Relaxed point defects in MgWO4 (P2/c)

Each is one defect in a periodic cell, named by the atoms that it adds and removes. Nearby atoms may have rearranged, and its site needn't be the most stable one. Unless it was free, the lattice is the bulk crystal's, which may come from another functional.

One interstitial H atom (HMg16O64W16, charge +1), loosely relaxed in r2SCAN:
97
Lattice="9.3694 -5.6867 0.0162 -9.3694 -5.6867 -0.0162 0.1033 -5.6867 -9.845" pbc="T T T"
O -5.59 -11.991 -9.542
O -0.857 -11.981 -9.481
O 3.754 -11.999 -9.525
O -0.931 -6.292 -9.532
O -5.779 -9.256 -9.388
O -1.123 -9.181 -9.374
O -1.123 -14.912 -9.345
O 3.555 -9.227 -9.347
Mg 2.475 -13.366 -8.659
W 0.069 -10.291 -8.668
W 0.082 -16.025 -8.615
Mg -2.255 -13.242 -8.629
W -4.575 -10.353 -8.626
W 4.748 -10.347 -8.617
Mg -2.281 -7.53 -8.609
Mg 2.428 -7.54 -8.62
O 1.284 -14.915 -7.871
O -3.384 -9.228 -7.887
O 1.276 -9.224 -7.873
O 5.928 -9.242 -7.844
O -3.577 -11.983 -7.711
O 5.734 -11.967 -7.674
O 1.311 -11.935 -7.663
O 1.078 -6.296 -7.698
H 2.191 -11.472 -7.383
O -5.615 -10.765 -7.082
O -0.879 -10.794 -7.089
O 3.593 -10.809 -7.092
O -0.955 -5.075 -7.067
O -1.089 -13.488 -6.93
O -5.819 -7.858 -6.906
O -1.146 -7.835 -6.891
O 3.547 -7.824 -6.892
Mg -6.967 -9.516 -6.16
Mg -2.27 -9.505 -6.163
W 0.047 -6.713 -6.15
W 0.018 -12.385 -6.074
Mg 7.069 -9.522 -6.141
Mg 2.393 -9.409 -6.12
W -4.632 -6.747 -6.141
W 4.751 -6.717 -6.148
O 1.252 -13.503 -5.414
O -3.429 -7.848 -5.412
O 1.251 -7.813 -5.397
O 5.958 -7.835 -5.42
O 5.706 -10.764 -5.254
O -3.607 -10.763 -5.248
O 1.056 -10.749 -5.232
O 1.051 -5.068 -5.234
O -0.989 -12.017 -4.589
O -5.672 -6.307 -4.613
O -0.982 -6.293 -4.601
O 3.726 -6.296 -4.604
O -5.847 -9.229 -4.441
O -1.16 -9.245 -4.434
O 3.508 -9.217 -4.416
O -1.178 -3.535 -4.445
W -4.642 -10.334 -3.701
W 0.057 -10.311 -3.658
W 4.699 -10.343 -3.686
Mg -6.997 -7.563 -3.695
Mg -2.308 -7.56 -3.687
Mg 7.02 -7.588 -3.665
Mg 2.385 -7.526 -3.683
W 0.018 -4.642 -3.691
O -3.446 -9.225 -2.955
O 5.905 -9.235 -2.95
O 1.22 -3.528 -2.96
O 1.235 -9.187 -2.937
O 1.027 -11.968 -2.786
O -3.652 -6.299 -2.794
O 1.042 -6.287 -2.772
O 5.722 -6.296 -2.768
O -5.687 -5.087 -2.157
O -0.993 -10.744 -2.138
O -0.997 -5.071 -2.136
O 3.69 -5.077 -2.141
O -5.873 -7.84 -1.981
O -1.185 -7.82 -1.958
O 3.494 -7.844 -1.969
O -1.2 -2.14 -1.98
Mg -2.352 -3.808 -1.25
Mg -2.34 -9.497 -1.227
Mg 2.361 -9.524 -1.231
W -4.671 -6.731 -1.244
W 0.029 -6.72 -1.234
W 4.68 -6.725 -1.231
Mg 2.357 -3.801 -1.246
W -0.007 -1.031 -1.229
O -3.471 -7.838 -0.495
O 1.218 -7.841 -0.498
O 5.887 -7.823 -0.481
O 1.197 -2.139 -0.495
O 1.006 -10.76 -0.314
O -3.652 -5.088 -0.328
O 5.675 -5.063 -0.297
O 1.017 -5.048 -0.329

One interstitial H atom (HMg16O64W16, charge -1), loosely relaxed in r2SCAN:
97
Lattice="9.3694 -5.6867 0.0162 -9.3694 -5.6867 -0.0162 0.1033 -5.6867 -9.845" pbc="T T T"
O -5.586 -11.971 -9.524
O -0.891 -11.985 -9.537
O 3.771 -11.976 -9.532
O -0.9 -6.3 -9.518
O -1.105 -14.909 -9.368
O -5.785 -9.218 -9.365
O -1.079 -9.231 -9.333
O 3.583 -9.222 -9.348
Mg -2.277 -13.225 -8.655
W 0.095 -16.018 -8.623
Mg 2.45 -13.247 -8.612
W 0.127 -10.351 -8.607
W -4.576 -10.337 -8.642
W 4.78 -10.34 -8.611
Mg -2.237 -7.565 -8.614
Mg 2.474 -7.553 -8.601
O 1.292 -14.911 -7.875
O -3.383 -9.223 -7.881
O 1.313 -9.232 -7.859
O 5.983 -9.226 -7.873
O -3.58 -11.959 -7.726
O 1.104 -11.986 -7.695
O 5.781 -12.004 -7.734
O 1.114 -6.297 -7.703
O -5.62 -10.76 -7.066
O -0.931 -10.771 -7.065
O 3.757 -10.773 -7.074
O -0.926 -5.076 -7.075
O -1.122 -13.526 -6.925
O 3.584 -7.855 -6.865
O -5.816 -7.848 -6.918
O -1.118 -7.834 -6.898
Mg -6.95 -9.486 -6.175
Mg -2.27 -9.512 -6.17
Mg 7.097 -9.511 -6.159
W -4.583 -6.754 -6.174
W 0.081 -6.722 -6.159
W 4.75 -6.675 -6.162
W 0.049 -12.416 -6.144
Mg 2.417 -9.532 -6.128
O 6.035 -7.717 -5.46
O 1.265 -13.521 -5.412
O -3.408 -7.9 -5.443
O 1.267 -7.837 -5.415
O 5.863 -10.897 -5.322
O 1.04 -10.772 -5.23
O -3.619 -10.733 -5.245
O 1.085 -5.073 -5.246
H 5.287 -9.038 -4.667
O -5.61 -6.312 -4.654
O -0.975 -12.021 -4.595
O -0.941 -6.309 -4.605
O 3.735 -6.311 -4.583
O -5.848 -9.229 -4.442
O -1.172 -9.239 -4.438
O -1.156 -3.56 -4.442
O 3.312 -9.362 -4.343
W 4.812 -10.285 -3.796
W -4.644 -10.335 -3.697
W 0.02 -10.346 -3.679
Mg -2.306 -7.56 -3.717
Mg 2.398 -7.609 -3.694
Mg -6.965 -7.533 -3.72
W 0.056 -4.657 -3.694
Mg 7.043 -7.631 -3.632
O -3.446 -9.224 -2.958
O 1.246 -3.536 -2.956
O 1.175 -9.225 -2.905
O 1.048 -11.985 -2.774
O 5.987 -9.284 -2.779
O -3.619 -6.305 -2.825
O 1.065 -6.307 -2.788
O 5.735 -6.301 -2.772
O -1.01 -10.776 -2.132
O -0.951 -5.078 -2.136
O 3.701 -5.071 -2.133
O -5.609 -5.045 -2.082
O -5.883 -7.828 -1.993
O -1.173 -7.83 -1.984
O 3.506 -7.827 -1.962
O -1.158 -2.16 -1.951
W -4.702 -6.65 -1.307
Mg -2.353 -9.459 -1.233
Mg 2.399 -9.517 -1.24
W 0.03 -6.728 -1.24
W 4.711 -6.725 -1.222
Mg -2.295 -3.839 -1.189
Mg 2.379 -3.793 -1.233
W 0.027 -1.033 -1.222
O -3.48 -7.772 -0.525
O 1.227 -7.831 -0.486
O 5.912 -7.812 -0.457
O 1.227 -2.139 -0.473
O 1.024 -10.753 -0.319
O -3.622 -5.069 -0.286
O 1.043 -5.07 -0.314
O 5.706 -5.064 -0.319

One interstitial H atom (HMg16O64W16, atomic moments summing to 1 μB), loosely relaxed in r2SCAN:
97
Lattice="9.3694 -5.6867 0.0162 -9.3694 -5.6867 -0.0162 0.1033 -5.6867 -9.845" pbc="T T T"
O -5.606 -11.986 -9.471
O -0.905 -11.96 -9.526
O 3.776 -11.96 -9.534
O -0.903 -6.268 -9.529
O -1.092 -14.885 -9.35
O -5.773 -9.196 -9.362
O -1.102 -9.201 -9.352
O 3.575 -9.193 -9.365
W 0.109 -15.995 -8.61
Mg -2.243 -13.222 -8.619
Mg 2.456 -13.212 -8.59
W -4.555 -10.279 -8.619
W 0.087 -10.322 -8.61
W 4.771 -10.311 -8.62
Mg 2.404 -7.563 -8.595
Mg -2.232 -7.52 -8.62
O 1.305 -14.882 -7.867
O -3.375 -9.17 -7.867
O 1.29 -9.211 -7.867
O 5.972 -9.2 -7.879
O 1.088 -11.966 -7.695
O 5.786 -11.965 -7.718
O -3.564 -11.931 -7.706
O 1.105 -6.273 -7.697
O -5.605 -10.702 -7.064
O -0.939 -10.736 -7.061
O 3.738 -10.729 -7.094
O -0.925 -5.049 -7.07
O -1.149 -13.493 -6.882
O -5.803 -7.771 -6.881
O -1.121 -7.803 -6.892
O 3.546 -7.769 -6.892
Mg 2.401 -9.504 -6.15
Mg 7.087 -9.485 -6.158
Mg -6.946 -9.44 -6.16
W -4.563 -6.661 -6.152
W 4.732 -6.627 -6.173
W 0.062 -12.387 -6.147
Mg -2.265 -9.462 -6.141
W 0.077 -6.693 -6.147
O 1.262 -13.494 -5.403
O -3.405 -7.82 -5.404
O 1.272 -7.813 -5.411
O 5.873 -7.82 -5.401
O 5.781 -10.764 -5.317
O -3.6 -10.734 -5.237
O 1.074 -10.749 -5.237
O 1.077 -5.045 -5.241
H 4.366 -8.664 -4.934
O -0.965 -11.958 -4.599
O -5.632 -6.251 -4.595
O -0.954 -6.277 -4.599
O 3.709 -6.252 -4.608
O 3.611 -9.138 -4.506
O -5.832 -9.194 -4.434
O -1.139 -9.201 -4.426
O -1.155 -3.513 -4.447
W -4.64 -10.309 -3.69
W 0.054 -10.318 -3.684
Mg -2.28 -7.556 -3.686
Mg -6.976 -7.525 -3.709
Mg 2.391 -7.54 -3.681
Mg 7.064 -7.542 -3.69
W 0.038 -4.624 -3.697
W 4.87 -10.492 -3.557
O 1.278 -9.215 -2.963
O 5.966 -9.215 -2.95
O 1.238 -3.515 -2.954
O -3.436 -9.207 -2.944
O 1.05 -11.964 -2.776
O 1.053 -6.273 -2.773
O 5.729 -6.283 -2.78
O -3.607 -6.326 -2.713
O -0.975 -10.728 -2.138
O -5.671 -5.122 -2.05
O -0.983 -5.05 -2.144
O 3.698 -5.061 -2.14
O -5.888 -7.853 -1.975
O -1.165 -7.818 -1.964
O 3.515 -7.822 -1.965
O -1.179 -2.116 -1.974
Mg -2.322 -9.471 -1.22
Mg 2.379 -9.486 -1.224
W -4.743 -6.744 -1.162
W 0.03 -6.701 -1.227
W 4.712 -6.708 -1.226
Mg -2.312 -3.79 -1.224
Mg 2.348 -3.811 -1.233
W 0.019 -1.01 -1.228
O -3.469 -7.819 -0.471
O 1.229 -7.808 -0.482
O 5.911 -7.818 -0.48
O 1.209 -2.13 -0.484
O 1.032 -10.74 -0.311
O -3.657 -5.062 -0.29
O 1.022 -5.053 -0.31
O 5.706 -5.056 -0.323
